Relaxed structures from a DFT study of an adlayer of atomic C on N-terminated ε-TaN(10-11)

They can include metastable forms and reference structures, such as a clean host or a free molecule. Learned potentials proposed many of the starting structures, and made any amorphous part.

A slab (C11N48Ta48), relaxed in rev-vdW-DF2 with the first 56 atoms held:
107
Lattice="10.7408 0 0 0 10.4199 0 0 0 25" pbc="T T F"
N 3.712 1.023 6
N 9.083 3.628 6
N 3.712 6.233 6
N 9.083 8.838 6
Ta 5.541 0 6.553
Ta 0.17 2.605 6.553
Ta 5.541 5.21 6.553
Ta 0.17 7.815 6.553
Ta 2.224 0 6.961
N 7.594 0.559 6.961
Ta 7.594 2.605 6.961
N 2.224 3.164 6.961
Ta 2.224 5.21 6.961
N 7.594 5.769 6.961
Ta 7.594 7.815 6.961
N 2.224 8.374 6.961
Ta 9.648 0 7.369
Ta 4.277 2.605 7.369
Ta 9.648 5.21 7.369
Ta 4.277 7.815 7.369
N 0.735 1.023 7.922
N 6.106 3.628 7.922
N 0.735 6.233 7.922
N 6.106 8.838 7.922
N 5.292 1.023 8.447
N 10.662 3.628 8.447
N 5.292 6.233 8.447
N 10.662 8.838 8.447
Ta 7.12 0 9
Ta 1.75 2.605 9
Ta 7.12 5.21 9
Ta 1.75 7.815 9
Ta 3.803 0 9.408
N 9.174 0.559 9.408
Ta 9.174 2.605 9.408
N 3.803 3.164 9.408
Ta 3.803 5.21 9.408
N 9.174 5.769 9.408
Ta 9.174 7.815 9.408
N 3.803 8.374 9.408
Ta 0.486 0 9.816
Ta 5.857 2.605 9.816
Ta 0.486 5.21 9.816
Ta 5.857 7.815 9.816
N 2.315 1.023 10.369
N 7.685 3.628 10.369
N 2.315 6.233 10.369
N 7.685 8.838 10.369
N 6.872 1.023 10.894
N 1.501 3.628 10.894
N 6.872 6.233 10.894
N 1.501 8.838 10.894
Ta 8.7 0 11.447
Ta 3.33 2.605 11.447
Ta 8.7 5.21 11.447
Ta 3.33 7.815 11.447
N 0.008 0.595 11.767
N 5.401 3.189 11.819
N 0.041 5.738 11.837
N 5.364 8.377 11.83
Ta 10.735 2.638 11.857
Ta 5.335 5.229 11.879
Ta 0.04 7.829 11.923
Ta 5.373 10.398 11.857
Ta 2.068 0.051 12.24
Ta 7.463 2.608 12.234
Ta 2.083 5.131 12.287
Ta 7.399 7.856 12.32
N 3.926 1.072 12.773
N 9.221 3.636 12.793
N 9.255 8.937 12.813
N 3.827 6.208 12.91
N 3.031 9.018 13.35
N 8.417 0.961 13.401
N 3.133 3.483 13.373
N 8.489 6.274 13.38
Ta 10.424 0.168 13.757
Ta 5.112 2.584 13.904
Ta 10.379 5.227 13.872
C 0.281 7.262 14.023
N 7.09 3.131 14.28
Ta 6.957 5.142 14.291
N 6.256 7.1 14.266
Ta 1.31 2.778 14.387
Ta 4.467 8.066 14.399
Ta 6.721 10.346 14.405
N 1.553 0.495 14.471
N 1.479 4.955 14.523
C 6.964 8.254 14.457
Ta 3.589 0.385 14.677
Ta 9.055 2.601 14.668
Ta 9.236 8.147 14.738
Ta 3.415 5.222 14.83
Ta 1.566 8.512 14.835
C 8.689 0.425 14.916
C 3.323 2.981 14.86
C 8.702 6.014 14.934
C 5.439 1.272 15.449
C 2.991 7.18 15.484
C 4.927 9.437 15.821
N 0.096 2.75 16.143
N 5.767 5.029 16.073
N 5.295 0.188 16.331
N 0.113 8.809 16.427
C 4.754 5.014 16.693
C 9.846 2.625 16.818
C 9.799 8.582 16.947

A slab (C11N48Ta48), relaxed in rev-vdW-DF2 with the first 56 atoms held:
107
Lattice="10.7408 0 0 0 10.4199 0 0 0 25" pbc="T T F"
N 3.712 1.023 6
N 9.083 3.628 6
N 3.712 6.233 6
N 9.083 8.838 6
Ta 5.541 0 6.553
Ta 0.17 2.605 6.553
Ta 5.541 5.21 6.553
Ta 0.17 7.815 6.553
Ta 2.224 0 6.961
N 7.594 0.559 6.961
Ta 7.594 2.605 6.961
N 2.224 3.164 6.961
Ta 2.224 5.21 6.961
N 7.594 5.769 6.961
Ta 7.594 7.815 6.961
N 2.224 8.374 6.961
Ta 9.648 0 7.369
Ta 4.277 2.605 7.369
Ta 9.648 5.21 7.369
Ta 4.277 7.815 7.369
N 0.735 1.023 7.922
N 6.106 3.628 7.922
N 0.735 6.233 7.922
N 6.106 8.838 7.922
N 5.292 1.023 8.447
N 10.662 3.628 8.447
N 5.292 6.233 8.447
N 10.662 8.838 8.447
Ta 7.12 0 9
Ta 1.75 2.605 9
Ta 7.12 5.21 9
Ta 1.75 7.815 9
Ta 3.803 0 9.408
N 9.174 0.559 9.408
Ta 9.174 2.605 9.408
N 3.803 3.164 9.408
Ta 3.803 5.21 9.408
N 9.174 5.769 9.408
Ta 9.174 7.815 9.408
N 3.803 8.374 9.408
Ta 0.486 0 9.816
Ta 5.857 2.605 9.816
Ta 0.486 5.21 9.816
Ta 5.857 7.815 9.816
N 2.315 1.023 10.369
N 7.685 3.628 10.369
N 2.315 6.233 10.369
N 7.685 8.838 10.369
N 6.872 1.023 10.894
N 1.501 3.628 10.894
N 6.872 6.233 10.894
N 1.501 8.838 10.894
Ta 8.7 0 11.447
Ta 3.33 2.605 11.447
Ta 8.7 5.21 11.447
Ta 3.33 7.815 11.447
N 5.384 3.196 11.816
N 0.027 5.787 11.753
Ta 10.701 7.86 11.833
N 5.39 8.359 11.836
Ta 5.428 10.407 11.839
Ta 10.723 2.653 11.915
Ta 5.345 5.227 11.865
N 0.071 0.629 12.007
Ta 7.477 2.678 12.261
Ta 2.101 5.156 12.256
Ta 7.416 7.817 12.278
Ta 2.147 10.402 12.311
N 3.942 1.029 12.791
N 3.806 6.199 12.849
N 9.133 8.874 12.793
N 9.249 3.731 12.881
N 8.316 0.965 13.217
N 2.892 3.442 13.33
N 3.115 8.829 13.307
N 8.391 6.242 13.412
Ta 10.452 5.403 13.746
C 0.329 7.509 13.849
Ta 4.942 2.682 13.89
Ta 4.888 7.72 13.903
N 6.965 3.187 14.339
Ta 6.722 5.275 14.334
N 6.846 8.363 14.324
Ta 10.043 0.669 14.382
N 1.591 5.385 14.422
C 6.092 9.511 14.444
C 1.803 0.072 14.566
Ta 4.115 10.354 14.566
Ta 1.202 3.214 14.741
Ta 9.307 7.959 14.664
Ta 7.104 1.088 14.754
C 3.29 3.347 14.771
N 1.255 1.26 14.884
C 8.697 5.84 14.943
Ta 3.506 5.543 14.973
Ta 1.808 8.357 14.996
Ta 9.003 3.374 15.098
C 3.575 7.491 15.591
C 8.742 1.501 15.841
C 4.95 1.69 15.837
N 10.016 9.625 15.817
N 5.685 5.167 16.147
C 0.076 8.748 16.233
N 4.559 0.775 16.542
N 10.522 3.732 16.497
C 4.729 5.028 16.854
C 0.87 3.719 17.016

A slab (C11N48Ta48), relaxed in rev-vdW-DF2 with the first 56 atoms held:
107
Lattice="10.7408 0 0 0 10.4199 0 0 0 25" pbc="T T F"
N 3.712 1.023 6
N 9.083 3.628 6
N 3.712 6.233 6
N 9.083 8.838 6
Ta 5.541 0 6.553
Ta 0.17 2.605 6.553
Ta 5.541 5.21 6.553
Ta 0.17 7.815 6.553
Ta 2.224 0 6.961
N 7.594 0.559 6.961
Ta 7.594 2.605 6.961
N 2.224 3.164 6.961
Ta 2.224 5.21 6.961
N 7.594 5.769 6.961
Ta 7.594 7.815 6.961
N 2.224 8.374 6.961
Ta 9.648 0 7.369
Ta 4.277 2.605 7.369
Ta 9.648 5.21 7.369
Ta 4.277 7.815 7.369
N 0.735 1.023 7.922
N 6.106 3.628 7.922
N 0.735 6.233 7.922
N 6.106 8.838 7.922
N 5.292 1.023 8.447
N 10.662 3.628 8.447
N 5.292 6.233 8.447
N 10.662 8.838 8.447
Ta 7.12 0 9
Ta 1.75 2.605 9
Ta 7.12 5.21 9
Ta 1.75 7.815 9
Ta 3.803 0 9.408
N 9.174 0.559 9.408
Ta 9.174 2.605 9.408
N 3.803 3.164 9.408
Ta 3.803 5.21 9.408
N 9.174 5.769 9.408
Ta 9.174 7.815 9.408
N 3.803 8.374 9.408
Ta 0.486 0 9.816
Ta 5.857 2.605 9.816
Ta 0.486 5.21 9.816
Ta 5.857 7.815 9.816
N 2.315 1.023 10.369
N 7.685 3.628 10.369
N 2.315 6.233 10.369
N 7.685 8.838 10.369
N 6.872 1.023 10.894
N 1.501 3.628 10.894
N 6.872 6.233 10.894
N 1.501 8.838 10.894
Ta 8.7 0 11.447
Ta 3.33 2.605 11.447
Ta 8.7 5.21 11.447
Ta 3.33 7.815 11.447
N 10.729 0.585 11.845
N 5.401 3.18 11.814
N 0.037 5.716 11.825
Ta 5.381 10.404 11.843
Ta 10.721 2.625 11.86
Ta 5.327 5.228 11.864
Ta 0.045 7.804 11.886
N 5.372 8.396 11.876
Ta 2.01 0.07 12.25
Ta 7.482 2.623 12.223
Ta 2.09 5.138 12.285
Ta 7.419 7.835 12.336
N 3.914 1.052 12.761
N 9.222 3.654 12.77
N 9.271 8.904 12.815
N 3.819 6.195 12.858
N 8.386 1.052 13.232
N 3.145 3.458 13.367
N 8.519 6.219 13.384
N 3.03 9.061 13.399
Ta 5.135 2.546 13.847
Ta 10.398 5.109 13.848
C 0.421 7.154 13.937
Ta 10.177 0.157 13.969
N 7.033 3.147 14.306
Ta 6.916 5.169 14.28
N 6.335 7.172 14.313
N 1.422 0.588 14.367
Ta 1.319 2.783 14.392
Ta 4.611 8.264 14.424
N 1.531 4.966 14.498
C 7.099 8.295 14.479
Ta 7.058 10.418 14.495
Ta 9.393 7.912 14.633
Ta 3.406 0.521 14.687
Ta 8.943 2.521 14.826
C 3.359 2.933 14.835
Ta 3.468 5.203 14.802
Ta 1.69 8.368 14.857
C 8.731 5.877 14.973
C 5.477 1.021 15.468
C 3.247 7.236 15.483
C 8.506 0.807 15.705
N 10.431 9.538 15.741
C 5.04 9.883 15.71
N 5.752 5.07 16.061
N 10.514 2.909 16.2
N 4.57 0.548 16.47
C 0.117 8.65 16.49
C 0.841 2.701 16.712
C 4.747 5.024 16.694

A slab (C11N48Ta48), relaxed in rev-vdW-DF2 with the first 56 atoms held:
107
Lattice="10.7408 0 0 0 10.4199 0 0 0 25" pbc="T T F"
N 3.712 1.023 6
N 9.083 3.628 6
N 3.712 6.233 6
N 9.083 8.838 6
Ta 5.541 0 6.553
Ta 0.17 2.605 6.553
Ta 5.541 5.21 6.553
Ta 0.17 7.815 6.553
Ta 2.224 0 6.961
N 7.594 0.559 6.961
Ta 7.594 2.605 6.961
N 2.224 3.164 6.961
Ta 2.224 5.21 6.961
N 7.594 5.769 6.961
Ta 7.594 7.815 6.961
N 2.224 8.374 6.961
Ta 9.648 0 7.369
Ta 4.277 2.605 7.369
Ta 9.648 5.21 7.369
Ta 4.277 7.815 7.369
N 0.735 1.023 7.922
N 6.106 3.628 7.922
N 0.735 6.233 7.922
N 6.106 8.838 7.922
N 5.292 1.023 8.447
N 10.662 3.628 8.447
N 5.292 6.233 8.447
N 10.662 8.838 8.447
Ta 7.12 0 9
Ta 1.75 2.605 9
Ta 7.12 5.21 9
Ta 1.75 7.815 9
Ta 3.803 0 9.408
N 9.174 0.559 9.408
Ta 9.174 2.605 9.408
N 3.803 3.164 9.408
Ta 3.803 5.21 9.408
N 9.174 5.769 9.408
Ta 9.174 7.815 9.408
N 3.803 8.374 9.408
Ta 0.486 0 9.816
Ta 5.857 2.605 9.816
Ta 0.486 5.21 9.816
Ta 5.857 7.815 9.816
N 2.315 1.023 10.369
N 7.685 3.628 10.369
N 2.315 6.233 10.369
N 7.685 8.838 10.369
N 6.872 1.023 10.894
N 1.501 3.628 10.894
N 6.872 6.233 10.894
N 1.501 8.838 10.894
Ta 8.7 0 11.447
Ta 3.33 2.605 11.447
Ta 8.7 5.21 11.447
Ta 3.33 7.815 11.447
N 5.395 3.18 11.828
N 0.031 5.722 11.809
N 0.011 0.563 11.885
Ta 0.004 2.599 11.879
Ta 5.321 5.236 11.863
Ta 0.029 7.809 11.877
N 5.374 8.406 11.894
Ta 5.379 10.413 11.852
Ta 2.044 0.072 12.242
Ta 7.47 2.634 12.211
Ta 2.12 5.15 12.297
Ta 7.424 7.837 12.355
N 3.905 1.062 12.754
N 9.234 3.639 12.765
N 9.296 8.896 12.807
N 3.844 6.261 12.915
N 8.418 1.085 13.197
N 3.152 3.471 13.369
N 8.474 6.138 13.371
N 2.844 9.087 13.534
Ta 5.123 2.561 13.842
Ta 10.443 5.106 13.78
C 0.467 7.295 13.893
Ta 10.105 0.127 14.069
N 6.992 3.189 14.308
Ta 6.734 5.287 14.322
Ta 1.321 2.845 14.39
Ta 4.496 8.164 14.378
Ta 7.084 0.129 14.468
N 1.545 5.028 14.468
N 6.436 7.347 14.466
C 7.258 8.423 14.466
Ta 9.375 7.686 14.636
Ta 3.41 0.453 14.718
Ta 8.902 2.645 14.767
C 3.368 2.95 14.845
N 1.201 0.778 14.861
Ta 3.487 5.198 14.851
C 8.723 5.632 14.893
Ta 1.679 8.324 15.258
C 5.138 9.897 15.342
N 5.371 0.832 15.417
C 8.649 0.847 15.616
C 3.282 7.163 15.631
N 10.195 9.335 15.731
C 1.8 0.008 15.822
N 5.637 5.085 16.092
N 10.416 3.154 16.169
C 10.495 8.351 16.459
C 0.74 3.022 16.709
C 4.697 4.918 16.812

A slab (C12N48Ta48), relaxed in rev-vdW-DF2 with the first 56 atoms held:
108
Lattice="10.7408 0 0 0 10.4199 0 0 0 25" pbc="T T F"
N 3.712 1.023 6
N 9.083 3.628 6
N 3.712 6.233 6
N 9.083 8.838 6
Ta 5.541 0 6.553
Ta 0.17 2.605 6.553
Ta 5.541 5.21 6.553
Ta 0.17 7.815 6.553
Ta 2.224 0 6.961
N 7.594 0.559 6.961
Ta 7.594 2.605 6.961
N 2.224 3.164 6.961
Ta 2.224 5.21 6.961
N 7.594 5.769 6.961
Ta 7.594 7.815 6.961
N 2.224 8.374 6.961
Ta 9.648 0 7.369
Ta 4.277 2.605 7.369
Ta 9.648 5.21 7.369
Ta 4.277 7.815 7.369
N 0.735 1.023 7.922
N 6.106 3.628 7.922
N 0.735 6.233 7.922
N 6.106 8.838 7.922
N 5.292 1.023 8.447
N 10.662 3.628 8.447
N 5.292 6.233 8.447
N 10.662 8.838 8.447
Ta 7.12 0 9
Ta 1.75 2.605 9
Ta 7.12 5.21 9
Ta 1.75 7.815 9
Ta 3.803 0 9.408
N 9.174 0.559 9.408
Ta 9.174 2.605 9.408
N 3.803 3.164 9.408
Ta 3.803 5.21 9.408
N 9.174 5.769 9.408
Ta 9.174 7.815 9.408
N 3.803 8.374 9.408
Ta 0.486 0 9.816
Ta 5.857 2.605 9.816
Ta 0.486 5.21 9.816
Ta 5.857 7.815 9.816
N 2.315 1.023 10.369
N 7.685 3.628 10.369
N 2.315 6.233 10.369
N 7.685 8.838 10.369
N 6.872 1.023 10.894
N 1.501 3.628 10.894
N 6.872 6.233 10.894
N 1.501 8.838 10.894
Ta 8.7 0 11.447
Ta 3.33 2.605 11.447
Ta 8.7 5.21 11.447
Ta 3.33 7.815 11.447
Ta 0.007 2.588 11.834
N 5.388 3.208 11.806
N 0.032 5.695 11.845
Ta 0.076 7.762 11.837
Ta 5.375 -0.001 11.866
N 0.003 0.566 11.866
Ta 5.359 5.245 11.869
N 5.382 8.408 11.925
Ta 7.466 2.602 12.183
Ta 2.09 5.189 12.237
Ta 2.041 0.038 12.258
Ta 7.475 7.83 12.338
N 3.908 1.079 12.796
N 9.248 3.556 12.765
N 9.348 8.848 12.761
N 3.864 6.255 12.868
N 8.335 0.987 13.307
N 8.588 6.219 13.293
N 3.008 3.571 13.398
N 2.891 8.977 13.449
Ta 5.015 2.678 13.835
Ta 10.3 4.986 13.885
Ta 10.153 0.033 14.013
N 6.977 3.227 14.128
N 1.502 5.729 14.19
C 0.707 6.89 14.176
Ta 4.599 8.028 14.215
N 1.431 0.62 14.335
N 6.483 7.22 14.342
Ta 1.376 2.63 14.422
Ta 7.204 5.255 14.502
Ta 9.515 7.741 14.506
C 7.393 8.214 14.591
Ta 3.684 0.238 14.7
Ta 3.554 5.386 14.796
Ta 7.188 0.092 14.851
Ta 8.813 2.487 14.862
C 3.307 3.218 14.927
C 6.609 2.25 15.152
Ta 1.833 8.361 15.302
C 1.905 0.031 15.582
C 10.723 3.506 15.554
C 5.188 9.404 15.625
C 8.808 4.783 15.67
C 3.374 7.186 15.711
N 10.367 9.322 15.741
C 8.876 0.662 15.754
N 5.34 0.138 16.124
N 5.799 5.105 16.097
N 9.902 4.321 16.283
C 10.573 8.345 16.481
C 4.795 5.005 16.727

A slab (C12N48Ta48), relaxed in rev-vdW-DF2 with the first 56 atoms held:
108
Lattice="10.7408 0 0 0 10.4199 0 0 0 25" pbc="T T F"
N 3.712 1.023 6
N 9.083 3.628 6
N 3.712 6.233 6
N 9.083 8.838 6
Ta 5.541 0 6.553
Ta 0.17 2.605 6.553
Ta 5.541 5.21 6.553
Ta 0.17 7.815 6.553
Ta 2.224 0 6.961
N 7.594 0.559 6.961
Ta 7.594 2.605 6.961
N 2.224 3.164 6.961
Ta 2.224 5.21 6.961
N 7.594 5.769 6.961
Ta 7.594 7.815 6.961
N 2.224 8.374 6.961
Ta 9.648 0 7.369
Ta 4.277 2.605 7.369
Ta 9.648 5.21 7.369
Ta 4.277 7.815 7.369
N 0.735 1.023 7.922
N 6.106 3.628 7.922
N 0.735 6.233 7.922
N 6.106 8.838 7.922
N 5.292 1.023 8.447
N 10.662 3.628 8.447
N 5.292 6.233 8.447
N 10.662 8.838 8.447
Ta 7.12 0 9
Ta 1.75 2.605 9
Ta 7.12 5.21 9
Ta 1.75 7.815 9
Ta 3.803 0 9.408
N 9.174 0.559 9.408
Ta 9.174 2.605 9.408
N 3.803 3.164 9.408
Ta 3.803 5.21 9.408
N 9.174 5.769 9.408
Ta 9.174 7.815 9.408
N 3.803 8.374 9.408
Ta 0.486 0 9.816
Ta 5.857 2.605 9.816
Ta 0.486 5.21 9.816
Ta 5.857 7.815 9.816
N 2.315 1.023 10.369
N 7.685 3.628 10.369
N 2.315 6.233 10.369
N 7.685 8.838 10.369
N 6.872 1.023 10.894
N 1.501 3.628 10.894
N 6.872 6.233 10.894
N 1.501 8.838 10.894
Ta 8.7 0 11.447
Ta 3.33 2.605 11.447
Ta 8.7 5.21 11.447
Ta 3.33 7.815 11.447
N 5.371 3.185 11.831
Ta 5.326 5.233 11.842
N 0.026 5.711 11.825
Ta 0.063 7.78 11.844
N 10.738 0.56 11.869
Ta 0 2.585 11.852
N 5.387 8.395 11.889
Ta 5.381 10.409 11.853
Ta 7.435 2.624 12.23
Ta 2.098 5.203 12.23
Ta 2.04 0.022 12.253
Ta 7.44 7.824 12.347
N 3.898 1.062 12.76
N 9.23 3.591 12.761
N 3.857 6.271 12.844
N 9.332 8.869 12.798
N 8.375 1.02 13.23
N 3.012 3.593 13.405
N 8.519 6.172 13.376
N 2.928 8.916 13.406
Ta 10.329 5.01 13.884
Ta 10.119 0.085 14.028
Ta 5.003 2.573 13.958
C 0.735 6.938 14.1
N 1.51 5.762 14.155
N 1.463 0.543 14.319
N 6.984 3.175 14.251
Ta 6.762 5.233 14.27
Ta 4.581 7.991 14.33
Ta 1.379 2.563 14.413
N 6.515 7.297 14.428
Ta 6.963 0.092 14.458
C 7.327 8.362 14.522
Ta 3.675 0.157 14.632
Ta 9.575 7.737 14.564
Ta 8.857 2.498 14.752
Ta 3.604 5.361 14.797
C 3.235 3.275 14.91
C 8.657 5.856 14.926
Ta 1.801 8.34 15.373
C 5.385 1.254 15.458
N 10.588 3.75 15.461
C 8.535 0.758 15.635
C 1.914 10.416 15.596
C 5.14 9.356 15.75
C 3.332 7.137 15.765
N 10.28 9.402 15.755
N 5.666 5.012 16.045
C 10.715 2.686 16.166
N 5.319 0.114 16.289
C 10.588 8.408 16.462
C 4.772 4.866 16.828

A slab (C12N48Ta48), relaxed in rev-vdW-DF2 with the first 56 atoms held:
108
Lattice="10.7408 0 0 0 10.4199 0 0 0 25" pbc="T T F"
N 3.712 1.023 6
N 9.083 3.628 6
N 3.712 6.233 6
N 9.083 8.838 6
Ta 5.541 0 6.553
Ta 0.17 2.605 6.553
Ta 5.541 5.21 6.553
Ta 0.17 7.815 6.553
Ta 2.224 0 6.961
N 7.594 0.559 6.961
Ta 7.594 2.605 6.961
N 2.224 3.164 6.961
Ta 2.224 5.21 6.961
N 7.594 5.769 6.961
Ta 7.594 7.815 6.961
N 2.224 8.374 6.961
Ta 9.648 0 7.369
Ta 4.277 2.605 7.369
Ta 9.648 5.21 7.369
Ta 4.277 7.815 7.369
N 0.735 1.023 7.922
N 6.106 3.628 7.922
N 0.735 6.233 7.922
N 6.106 8.838 7.922
N 5.292 1.023 8.447
N 10.662 3.628 8.447
N 5.292 6.233 8.447
N 10.662 8.838 8.447
Ta 7.12 0 9
Ta 1.75 2.605 9
Ta 7.12 5.21 9
Ta 1.75 7.815 9
Ta 3.803 0 9.408
N 9.174 0.559 9.408
Ta 9.174 2.605 9.408
N 3.803 3.164 9.408
Ta 3.803 5.21 9.408
N 9.174 5.769 9.408
Ta 9.174 7.815 9.408
N 3.803 8.374 9.408
Ta 0.486 0 9.816
Ta 5.857 2.605 9.816
Ta 0.486 5.21 9.816
Ta 5.857 7.815 9.816
N 2.315 1.023 10.369
N 7.685 3.628 10.369
N 2.315 6.233 10.369
N 7.685 8.838 10.369
N 6.872 1.023 10.894
N 1.501 3.628 10.894
N 6.872 6.233 10.894
N 1.501 8.838 10.894
Ta 8.7 0 11.447
Ta 3.33 2.605 11.447
Ta 8.7 5.21 11.447
Ta 3.33 7.815 11.447
N 5.399 3.22 11.794
Ta 5.33 5.265 11.839
N 0.016 5.699 11.819
Ta 5.387 0.009 11.865
N 10.737 0.572 11.887
Ta 10.737 2.598 11.861
Ta 0.056 7.768 11.923
N 5.358 8.402 11.882
Ta 7.465 2.616 12.218
Ta 2.101 5.192 12.233
Ta 2.048 0.057 12.276
Ta 7.419 7.839 12.282
N 3.934 1.102 12.809
N 9.258 3.625 12.802
N 3.834 6.276 12.843
N 9.303 8.816 12.836
N 8.262 0.968 13.288
N 8.517 6.177 13.345
N 3.029 3.57 13.404
N 2.998 9.048 13.485
C 1.114 7.038 13.713
Ta 5.061 2.744 13.811
Ta 10.382 5.093 13.822
Ta 10.072 0.109 14.005
N 6.981 3.477 14.183
N 1.544 5.787 14.173
C 6.994 8.961 14.205
Ta 4.64 8.033 14.298
N 1.386 0.667 14.359
Ta 1.357 2.679 14.41
Ta 6.631 5.554 14.369
N 6.7 7.623 14.492
Ta 8.823 7.795 14.688
Ta 3.659 0.337 14.759
Ta 3.647 5.349 14.804
Ta 8.89 2.755 14.891
C 3.333 3.115 14.919
C 8.681 5.669 14.863
Ta 7.2 0.507 15.162
C 6.771 2.478 15.169
Ta 1.886 8.398 15.248
N 10.364 9.055 15.381
C 1.881 0.102 15.61
C 9.088 0.912 15.748
N 0.126 3.713 15.685
C 3.363 7.182 15.708
C 5.074 9.422 15.764
N 5.591 5.133 16.111
C 10.568 7.989 16.052
N 5.28 0.151 16.244
C 9.955 3.76 16.547
C 4.72 4.906 16.908

A slab (C13N48Ta48), relaxed in rev-vdW-DF2 with the first 56 atoms held:
109
Lattice="10.7408 0 0 0 10.4199 0 0 0 25" pbc="T T F"
N 3.712 1.023 6
N 9.083 3.628 6
N 3.712 6.233 6
N 9.083 8.838 6
Ta 5.541 0 6.553
Ta 0.17 2.605 6.553
Ta 5.541 5.21 6.553
Ta 0.17 7.815 6.553
Ta 2.224 0 6.961
N 7.594 0.559 6.961
Ta 7.594 2.605 6.961
N 2.224 3.164 6.961
Ta 2.224 5.21 6.961
N 7.594 5.769 6.961
Ta 7.594 7.815 6.961
N 2.224 8.374 6.961
Ta 9.648 0 7.369
Ta 4.277 2.605 7.369
Ta 9.648 5.21 7.369
Ta 4.277 7.815 7.369
N 0.735 1.023 7.922
N 6.106 3.628 7.922
N 0.735 6.233 7.922
N 6.106 8.838 7.922
N 5.292 1.023 8.447
N 10.662 3.628 8.447
N 5.292 6.233 8.447
N 10.662 8.838 8.447
Ta 7.12 0 9
Ta 1.75 2.605 9
Ta 7.12 5.21 9
Ta 1.75 7.815 9
Ta 3.803 0 9.408
N 9.174 0.559 9.408
Ta 9.174 2.605 9.408
N 3.803 3.164 9.408
Ta 3.803 5.21 9.408
N 9.174 5.769 9.408
Ta 9.174 7.815 9.408
N 3.803 8.374 9.408
Ta 0.486 0 9.816
Ta 5.857 2.605 9.816
Ta 0.486 5.21 9.816
Ta 5.857 7.815 9.816
N 2.315 1.023 10.369
N 7.685 3.628 10.369
N 2.315 6.233 10.369
N 7.685 8.838 10.369
N 6.872 1.023 10.894
N 1.501 3.628 10.894
N 6.872 6.233 10.894
N 1.501 8.838 10.894
Ta 8.7 0 11.447
Ta 3.33 2.605 11.447
Ta 8.7 5.21 11.447
Ta 3.33 7.815 11.447
N 0.03 5.712 11.82
Ta 0.058 7.778 11.846
Ta 5.378 10.415 11.848
N 0.006 0.561 11.858
Ta 10.73 2.595 11.857
N 5.397 3.216 11.852
Ta 5.333 5.254 11.877
N 5.383 8.407 11.852
Ta 2.05 0.023 12.249
Ta 7.458 2.611 12.236
Ta 2.098 5.202 12.227
Ta 7.433 7.852 12.324
N 3.902 1.075 12.762
N 9.215 3.603 12.778
N 9.321 8.859 12.782
N 3.846 6.281 12.883
N 8.404 1.005 13.238
N 2.989 3.603 13.419
N 8.51 6.171 13.352
N 2.94 8.932 13.428
Ta 4.986 2.625 13.948
Ta 10.3 5.034 13.879
Ta 10.164 0.043 13.982
N 1.466 5.819 14.132
C 0.661 6.97 14.108
N 1.475 0.548 14.294
N 6.999 3.31 14.305
Ta 1.366 2.552 14.425
N 6.454 7.312 14.353
Ta 4.514 7.986 14.414
Ta 6.962 0.078 14.459
C 7.29 8.367 14.472
Ta 3.682 0.2 14.643
Ta 9.478 7.75 14.56
Ta 8.981 2.391 14.802
Ta 6.413 5.343 14.763
Ta 3.456 5.383 14.842
C 8.523 5.832 14.772
C 3.229 3.253 14.915
Ta 1.736 8.402 15.335
C 5.418 1.297 15.436
C 7.558 3.769 15.486
N 10.616 3.832 15.499
C 1.907 0.059 15.607
C 8.437 0.738 15.72
C 3.201 7.187 15.813
C 5.13 9.396 15.78
N 10.262 9.416 15.759
C 0.04 2.765 16.179
N 5.328 0.172 16.28
N 5.215 5.083 16.407
C 10.516 8.421 16.472
C 4.278 4.826 17.111
